Relaxed structures: Ge/Si0.625Ge0.375 on Si0.3125Ge0.6875(001)

Each layer is strained to the substrate's lattice, and an alloy is one quasirandom cell.

A superlattice of the two layers (Ge64Si32), relaxed in r2SCAN:
96
Lattice="7.8941 0 0 0 7.8941 0 0 0 33.4552" pbc="T T T"
Ge 0.01 0.007 0.696
Ge 3.937 0.004 0.688
Ge 0.004 3.94 0.688
Ge 3.942 3.942 0.68
Ge 1.976 0.007 2.132
Ge 5.918 0.001 2.114
Ge 1.976 3.94 2.123
Ge 5.918 3.946 2.112
Ge 5.919 1.974 3.546
Ge 1.975 5.919 3.548
Ge 5.92 5.92 3.545
Ge 1.975 1.975 3.559
Ge 3.949 1.974 4.982
Ge 7.892 1.974 4.98
Ge 0 5.92 4.977
Ge 3.948 5.92 4.978
Ge 3.948 -0.001 6.408
Ge 7.893 -0.001 6.408
Ge 3.949 3.948 6.409
Ge 7.893 3.948 6.409
Ge 1.974 0 7.837
Ge 5.92 -0.001 7.838
Ge 1.974 3.947 7.837
Ge 5.92 3.948 7.838
Ge 1.975 1.974 9.267
Ge 5.92 1.974 9.266
Ge 1.975 5.921 9.267
Ge 5.92 5.92 9.266
Ge -0.001 1.974 10.694
Ge 3.948 1.974 10.698
Ge 3.949 5.92 10.697
Ge 7.893 5.92 10.693
Ge 3.949 -0.001 12.127
Ge 0 3.948 12.123
Ge 3.948 3.948 12.13
Ge 7.893 7.893 12.12
Ge 1.969 7.893 13.546
Ge 5.925 0.001 13.558
Ge 1.97 3.948 13.555
Ge 5.925 3.947 13.558
Ge 1.966 1.968 14.973
Ge 5.93 1.974 14.99
Ge 1.963 5.927 14.981
Ge 5.932 5.921 14.989
Ge 0.01 1.971 16.427
Ge 3.938 1.969 16.391
Ge 0.004 5.924 16.437
Ge 3.944 5.926 16.397
Si 0.003 0.006 17.819
Ge 3.944 0.003 17.834
Si 0.03 3.942 17.799
Ge 3.916 3.944 17.811
Si 1.938 0.003 19.178
Si 5.956 0.024 19.168
Si 1.938 3.944 19.186
Ge 5.957 3.921 19.167
Si 5.937 1.947 20.538
Si 1.957 1.967 20.518
Si 1.956 5.927 20.508
Ge 5.938 5.947 20.547
Si 3.944 1.964 21.825
Si 3.909 5.928 21.844
Si 0.003 1.965 21.888
Si 0.04 5.927 21.902
Ge 3.937 0.003 23.224
Si 0.029 3.948 23.208
Ge 3.916 3.942 23.195
Si 0.008 7.891 23.236
Si 1.947 0.024 24.584
Si 1.948 3.923 24.583
Ge 5.946 3.979 24.579
Si 5.945 7.864 24.58
Ge 5.938 1.947 25.943
Si 1.956 1.969 25.916
Ge 1.984 5.925 25.938
Si 5.911 5.947 25.967
Ge 3.909 1.965 27.298
Si 3.964 5.93 27.305
Ge 0.04 1.966 27.361
Ge 7.876 5.93 27.367
Si 0.029 3.946 28.723
Ge 3.917 3.972 28.691
Ge 3.938 7.871 28.723
Si 0.009 0.004 28.753
Si 5.942 0.026 30.073
Ge 5.943 3.919 30.071
Si 1.952 3.957 30.091
Si 1.952 7.885 30.102
Si 5.921 1.948 31.446
Si 1.972 1.974 31.419
Si 1.966 5.92 31.439
Ge 5.928 5.947 31.449
Si 0.005 1.969 32.761
Si 3.941 1.969 32.752
Si 0.028 5.924 32.794
Si 3.919 5.924 32.777
